Relaxed structures from a DFT study of Al on Hf's site in HfZrO4 (Pc)

They can include metastable forms and reference structures, such as a clean host or a free molecule. Learned potentials proposed many of the starting structures, and made any amorphous part.

A periodic cell (AlHf23O96Zr24, charge -1), relaxed in HSE06:
144
Lattice="-5.2703 -10.0914 5.0721 -5.2277 5.0457 -10.1443 5.2845 -5.0457 -10.1443" pbc="T T T"
Zr -0.116 -1.178 -17.755
O -1.367 0.182 -16.471
O -1.505 -4.983 -16.399
O -0.697 -2.226 -15.967
Hf 0.171 -3.894 -15.196
Hf -2.411 -1.176 -15.213
Al -2.25 -6.349 -15.051
O -3.696 -5.3 -14.097
O -1.143 -4.931 -13.942
O -3.788 -0.188 -13.941
O -1.162 0.174 -13.942
O -4.529 -7.936 -13.356
O -1.882 -7.245 -13.425
O -4.507 -2.913 -13.396
O 0.715 -2.884 -13.409
O -1.886 -2.209 -13.43
Zr -2.739 -3.936 -12.752
Zr -2.732 -8.9 -12.661
Zr -5.36 -6.227 -12.7
Zr -0.11 -6.245 -12.669
Zr 2.506 -3.867 -12.67
Zr -0.134 -1.195 -12.667
Zr -2.756 1.186 -12.67
O -3.997 -5.236 -11.451
O -4.019 -10.281 -11.39
O -1.38 -9.92 -11.4
O 1.243 -5.229 -11.395
O -1.379 -4.862 -11.407
O 3.87 -4.861 -11.401
O -4.017 -0.182 -11.398
O -1.407 0.179 -11.397
O -5.945 -7.226 -10.871
O -0.701 -7.247 -10.878
O -3.317 -2.867 -10.872
O 1.92 -2.848 -10.88
O -5.944 -2.192 -10.879
O -0.696 -2.186 -10.857
O -3.334 2.211 -10.879
O -3.315 -7.907 -10.847
Hf -2.442 -11.273 -10.139
Hf -5.06 -8.91 -10.141
Hf 0.218 -8.916 -10.138
Hf -2.417 -6.221 -10.143
Hf 2.838 -6.222 -10.124
Hf -5.042 -3.866 -10.15
Hf 0.198 -3.87 -10.142
Hf -2.444 -1.191 -10.136
Hf -5.056 1.168 -10.124
O -3.813 -10.274 -8.867
O -1.184 -9.897 -8.877
O -3.8 -5.218 -8.897
O 1.464 -5.199 -8.873
O -6.419 -4.863 -8.871
O -1.169 -4.869 -8.876
O 4.096 -4.85 -8.879
O -3.804 -0.173 -8.869
O -1.175 0.176 -8.868
O -6.427 0.187 -8.837
O 0.732 -7.873 -8.39
O -7.16 -2.184 -8.368
O -1.934 -12.274 -8.346
O -4.548 -7.905 -8.34
O -7.163 -7.225 -8.338
O -1.915 -7.214 -8.334
O 3.349 -7.219 -8.331
O -4.549 -2.863 -8.323
O 0.725 -2.85 -8.341
O -1.908 -2.179 -8.33
O -4.524 2.193 -8.347
Zr -0.157 -11.252 -7.6
Zr -2.782 -8.902 -7.602
Zr -5.402 -6.219 -7.604
Zr -0.127 -6.235 -7.602
Zr -2.775 -3.858 -7.604
Zr 2.496 -3.851 -7.596
Zr -0.14 -1.177 -7.595
Zr -2.781 1.182 -7.59
Zr 2.482 -8.946 -7.547
Zr -8.025 -3.788 -7.528
Zr -5.454 -1.196 -7.535
O 1.043 -10.089 -6.484
O -4.068 -10.266 -6.322
O -1.49 -9.918 -6.321
O -9.28 -5.16 -6.299
O -4.029 -5.222 -6.341
O 1.226 -5.21 -6.328
O -6.659 -4.86 -6.317
O -1.403 -4.85 -6.327
O -4.065 -0.17 -6.322
O -1.408 0.181 -6.322
O -0.727 -12.266 -5.791
O -3.355 -7.888 -5.795
O 1.902 -7.858 -5.794
O -5.975 -7.236 -5.799
O -0.718 -7.239 -5.812
O -3.342 -2.843 -5.798
O 1.926 -2.843 -5.785
O -0.706 -2.189 -5.796
O -3.349 2.185 -5.789
O -8.56 -2.696 -5.74
O -5.992 -2.198 -5.734
Hf -2.469 -11.267 -5.064
Hf -5.086 -8.912 -5.063
Hf 0.182 -8.93 -5.082
Hf -7.699 -6.218 -5.053
Hf -2.438 -6.22 -5.076
Hf -5.074 -3.867 -5.061
Hf 0.188 -3.862 -5.062
Hf -2.438 -1.176 -5.058
Hf 0.227 -13.886 -5.043
O -3.818 -10.261 -3.791
O -1.179 -9.92 -3.804
O -9.053 -5.212 -3.788
O -3.804 -5.23 -3.809
O -6.429 -4.882 -3.796
O -1.176 -4.878 -3.798
O -3.805 -0.186 -3.797
O -1.178 0.177 -3.797
O -1.918 -12.267 -3.266
O -4.545 -7.912 -3.263
O -7.172 -7.236 -3.264
O -1.908 -7.233 -3.274
O -4.531 -2.879 -3.265
O 0.709 -2.858 -3.264
O -1.901 -2.179 -3.27
Zr -2.773 -8.905 -2.524
Zr -0.135 -6.253 -2.53
Zr -5.402 -6.234 -2.521
Zr -2.766 -3.864 -2.534
Zr -0.138 -1.163 -2.505
O -1.4 -9.9 -1.258
O -4.028 -5.225 -1.276
O -4.038 -10.269 -1.242
O -1.399 -4.859 -1.248
O -3.35 -7.888 -0.731
O -5.978 -7.24 -0.714
O -3.343 -2.845 -0.748
O -0.711 -2.185 -0.716
Hf -2.448 -11.246 0.02
Hf -5.073 -8.909 0.027
Hf -2.45 -6.211 0
O -3.821 -5.221 1.23
O -3.815 -10.245 1.302
O -4.567 -7.9 1.821

A periodic cell (AlHf23O96Zr24, charge -1), relaxed in DD-r2SCAN (20.5% exact exchange):
144
Lattice="-5.2573 -10.0683 5.0593 -5.2122 5.0342 -10.1186 5.2723 -5.0342 -10.1186" pbc="T T T"
Zr -0.11 -1.176 -17.712
O -1.479 -4.961 -16.36
O -1.351 0.183 -16.43
O -0.687 -2.217 -15.913
Hf 0.172 -3.893 -15.161
Hf -2.402 -1.174 -15.176
Al -2.245 -6.34 -15.005
O -3.691 -5.3 -14.061
O -1.146 -4.921 -13.913
O -3.782 -0.198 -13.909
O -1.164 0.179 -13.91
O -1.882 -7.222 -13.378
O -4.5 -2.921 -13.353
O 0.707 -2.893 -13.364
O -1.886 -2.196 -13.387
O -4.522 -7.932 -13.314
Zr -5.34 -6.213 -12.671
Zr -2.727 -3.929 -12.72
Zr -2.722 -8.887 -12.629
Zr -0.106 -6.232 -12.638
Zr 2.503 -3.862 -12.639
Zr -0.13 -1.194 -12.637
Zr -2.744 1.179 -12.639
O -3.996 -10.264 -11.362
O -1.365 -9.896 -11.371
O -3.974 -5.231 -11.42
O 1.252 -5.223 -11.366
O -1.363 -4.85 -11.379
O 3.873 -4.847 -11.372
O -3.995 -0.188 -11.37
O -1.392 0.179 -11.368
O -3.3 -7.896 -10.807
O -5.923 -7.208 -10.831
O -0.692 -7.229 -10.837
O -3.302 -2.868 -10.832
O 1.921 -2.848 -10.841
O -5.922 -2.187 -10.84
O -0.688 -2.179 -10.816
O -3.319 2.199 -10.839
Hf -2.433 -11.249 -10.113
Hf -5.044 -8.895 -10.116
Hf 0.219 -8.901 -10.114
Hf -2.409 -6.207 -10.119
Hf 2.832 -6.207 -10.1
Hf -5.028 -3.862 -10.125
Hf 0.199 -3.866 -10.117
Hf -2.436 -1.188 -10.111
Hf -5.041 1.16 -10.101
O -1.185 -9.87 -8.857
O -3.798 -5.217 -8.877
O 1.454 -5.197 -8.854
O -1.173 -4.852 -8.857
O -6.41 -4.845 -8.85
O 4.079 -4.833 -8.86
O -3.809 -10.261 -8.848
O -3.801 -0.185 -8.848
O -6.416 0.19 -8.822
O -1.179 0.181 -8.849
O 0.726 -7.869 -8.359
O -1.934 -12.237 -8.314
O -4.542 -7.901 -8.308
O -7.149 -7.2 -8.307
O -1.915 -7.189 -8.303
O 3.335 -7.195 -8.301
O -4.542 -2.87 -8.291
O 0.718 -2.858 -8.31
O -7.146 -2.17 -8.339
O -1.908 -2.165 -8.298
O -4.518 2.173 -8.316
Zr -0.151 -11.229 -7.581
Zr -2.771 -8.885 -7.584
Zr -5.384 -6.206 -7.586
Zr -0.124 -6.221 -7.584
Zr -2.764 -3.854 -7.586
Zr 2.493 -3.847 -7.579
Zr -0.137 -1.175 -7.578
Zr -2.77 1.175 -7.572
Zr 2.479 -8.928 -7.53
Zr -7.998 -3.785 -7.514
Zr -5.435 -1.193 -7.518
O 1.053 -10.076 -6.462
O -4.046 -10.249 -6.306
O -1.474 -9.894 -6.305
O -9.244 -5.156 -6.284
O -4.008 -5.216 -6.324
O 1.233 -5.205 -6.312
O -6.63 -4.847 -6.301
O -1.389 -4.838 -6.311
O -4.04 -0.178 -6.305
O -1.392 0.182 -6.306
O -0.72 -12.237 -5.764
O -3.341 -7.877 -5.768
O 1.902 -7.847 -5.767
O -5.954 -7.218 -5.772
O -0.711 -7.222 -5.787
O -3.328 -2.844 -5.77
O 1.926 -2.844 -5.758
O -0.699 -2.182 -5.769
O -3.336 2.173 -5.761
O -8.533 -2.695 -5.714
O -5.974 -2.188 -5.703
Hf -2.46 -11.241 -5.053
Hf -5.071 -8.897 -5.052
Hf 0.183 -8.916 -5.071
Hf -2.431 -6.206 -5.065
Hf 0.189 -3.859 -5.051
Hf 0.228 -13.86 -5.033
Hf -7.677 -6.204 -5.042
Hf -5.06 -3.861 -5.049
Hf -2.43 -1.173 -5.047
O -3.815 -10.247 -3.786
O -1.182 -9.893 -3.798
O -9.037 -5.212 -3.782
O -3.801 -5.228 -3.803
O -6.42 -4.866 -3.79
O -1.18 -4.862 -3.793
O -3.802 -0.196 -3.791
O -1.182 0.181 -3.791
O -1.909 -7.208 -3.257
O -1.902 -2.166 -3.252
O -1.92 -12.229 -3.247
O -4.539 -7.908 -3.245
O -7.16 -7.21 -3.246
O -4.526 -2.887 -3.246
O 0.701 -2.865 -3.246
Zr -2.763 -8.89 -2.519
Zr -5.385 -6.221 -2.517
Zr -0.132 -6.24 -2.526
Zr -2.756 -3.859 -2.529
Zr -0.135 -1.162 -2.501
O -1.386 -9.877 -1.256
O -4.008 -5.22 -1.272
O -4.017 -10.252 -1.24
O -1.386 -4.848 -1.247
O -3.337 -7.877 -0.718
O -5.958 -7.222 -0.7
O -3.329 -2.845 -0.735
O -0.705 -2.179 -0.703
Hf -2.441 -11.222 0.018
Hf -5.059 -8.894 0.025
Hf -2.443 -6.198 -0.002
O -3.819 -5.221 1.225
O -3.812 -10.234 1.294
O -4.561 -7.897 1.826

A periodic cell (AlHf23O96Zr24, charge -1), relaxed in r2SCAN:
144
Lattice="-5.2808 -10.1022 5.078 -5.2348 5.0511 -10.1561 5.2962 -5.0511 -10.1561" pbc="T T T"
Zr -0.109 -1.179 -17.781
O -1.359 0.183 -16.487
O -1.5 -4.99 -16.414
O -0.692 -2.232 -15.974
Hf 0.176 -3.904 -15.217
Hf -2.411 -1.178 -15.234
Al -2.252 -6.359 -15.067
O -3.702 -5.318 -14.116
O -1.144 -4.935 -13.964
O -3.793 -0.202 -13.96
O -1.163 0.181 -13.96
O -4.542 -7.958 -13.368
O -1.891 -7.245 -13.43
O -4.522 -2.932 -13.402
O 0.708 -2.904 -13.416
O -1.896 -2.202 -13.437
Zr -2.738 -3.943 -12.77
Zr -2.73 -8.916 -12.678
Zr -0.102 -6.254 -12.685
Zr -5.362 -6.233 -12.722
Zr 2.517 -3.876 -12.688
Zr -0.128 -1.198 -12.685
Zr -2.755 1.183 -12.689
O -3.994 -5.249 -11.461
O -4.018 -10.299 -11.4
O -1.374 -9.929 -11.409
O 1.255 -5.241 -11.404
O -1.372 -4.865 -11.418
O 3.887 -4.863 -11.41
O -4.016 -0.189 -11.408
O -1.402 0.18 -11.407
O -0.695 -7.256 -10.875
O -5.949 -7.236 -10.871
O -3.317 -2.874 -10.87
O 1.93 -2.854 -10.88
O -5.948 -2.196 -10.877
O -0.691 -2.189 -10.855
O -3.334 2.209 -10.878
O -3.314 -7.92 -10.845
Hf -2.442 -11.287 -10.153
Hf -5.065 -8.924 -10.156
Hf 0.223 -8.931 -10.152
Hf -2.418 -6.228 -10.159
Hf -5.049 -3.875 -10.166
Hf 0.202 -3.878 -10.157
Hf -2.446 -1.192 -10.15
Hf 2.847 -6.228 -10.139
Hf -5.062 1.164 -10.14
O -3.82 -10.298 -8.879
O -1.184 -9.9 -8.889
O -3.81 -5.237 -8.911
O 1.466 -5.216 -8.887
O -6.434 -4.859 -8.883
O -1.173 -4.866 -8.89
O 4.103 -4.846 -8.892
O -3.813 -0.188 -8.879
O -6.438 0.195 -8.85
O -1.179 0.184 -8.881
O 0.726 -7.896 -8.391
O -7.181 -2.175 -8.372
O -1.946 -12.277 -8.345
O -4.565 -7.93 -8.34
O -7.184 -7.223 -8.34
O -1.927 -7.211 -8.336
O 3.346 -7.217 -8.332
O -4.566 -2.882 -8.324
O 0.718 -2.869 -8.341
O -1.92 -2.17 -8.329
O -4.541 2.18 -8.348
Zr -0.15 -11.268 -7.612
Zr 2.493 -8.958 -7.558
Zr -2.781 -8.914 -7.614
Zr -5.407 -6.227 -7.617
Zr -0.123 -6.241 -7.615
Zr -2.775 -3.867 -7.618
Zr 2.507 -3.86 -7.608
Zr -0.136 -1.179 -7.608
Zr -2.781 1.179 -7.602
Zr -8.032 -3.799 -7.544
Zr -5.457 -1.198 -7.549
O 1.052 -10.107 -6.484
O -4.068 -10.283 -6.326
O -1.485 -9.926 -6.324
O -9.288 -5.174 -6.304
O -4.028 -5.234 -6.345
O 1.236 -5.223 -6.332
O -6.662 -4.865 -6.321
O -1.398 -4.852 -6.331
O -4.065 -0.177 -6.325
O -1.403 0.183 -6.325
O -0.724 -12.28 -5.784
O -3.356 -7.9 -5.787
O 1.909 -7.871 -5.785
O -5.981 -7.246 -5.792
O -0.714 -7.248 -5.807
O 1.935 -2.851 -5.777
O -3.343 -2.85 -5.791
O -0.701 -2.192 -5.788
O -3.35 2.184 -5.78
O -8.573 -2.701 -5.738
O -5.999 -2.202 -5.726
Hf 0.232 -13.905 -5.055
Hf -2.471 -11.279 -5.074
Hf -5.093 -8.926 -5.072
Hf 0.182 -8.943 -5.091
Hf -7.71 -6.225 -5.063
Hf -2.44 -6.227 -5.087
Hf -5.08 -3.876 -5.07
Hf 0.191 -3.871 -5.072
Hf -2.439 -1.178 -5.067
O -3.826 -10.284 -3.799
O -1.183 -9.923 -3.811
O -9.071 -5.231 -3.795
O -3.812 -5.249 -3.816
O -6.442 -4.88 -3.803
O -1.179 -4.876 -3.805
O -3.812 -0.2 -3.804
O -1.181 0.184 -3.804
O -1.931 -12.268 -3.26
O -4.563 -7.937 -3.258
O -7.195 -7.233 -3.259
O -1.92 -7.231 -3.27
O -4.548 -2.899 -3.26
O 0.7 -2.877 -3.258
O -1.914 -2.171 -3.266
Zr -2.775 -8.919 -2.531
Zr -0.131 -6.261 -2.537
Zr -5.407 -6.242 -2.528
Zr -2.767 -3.873 -2.541
Zr -0.133 -1.166 -2.512
O -1.395 -9.909 -1.257
O -4.029 -5.238 -1.273
O -4.038 -10.287 -1.241
O -1.396 -4.863 -1.247
O -3.352 -7.9 -0.719
O -5.985 -7.249 -0.7
O -3.345 -2.85 -0.737
O -0.709 -2.189 -0.703
Hf -2.451 -11.259 0.015
Hf -5.08 -8.924 0.023
Hf -2.453 -6.219 -0.004
O -3.83 -5.239 1.232
O -3.824 -10.271 1.3
O -4.585 -7.925 1.829
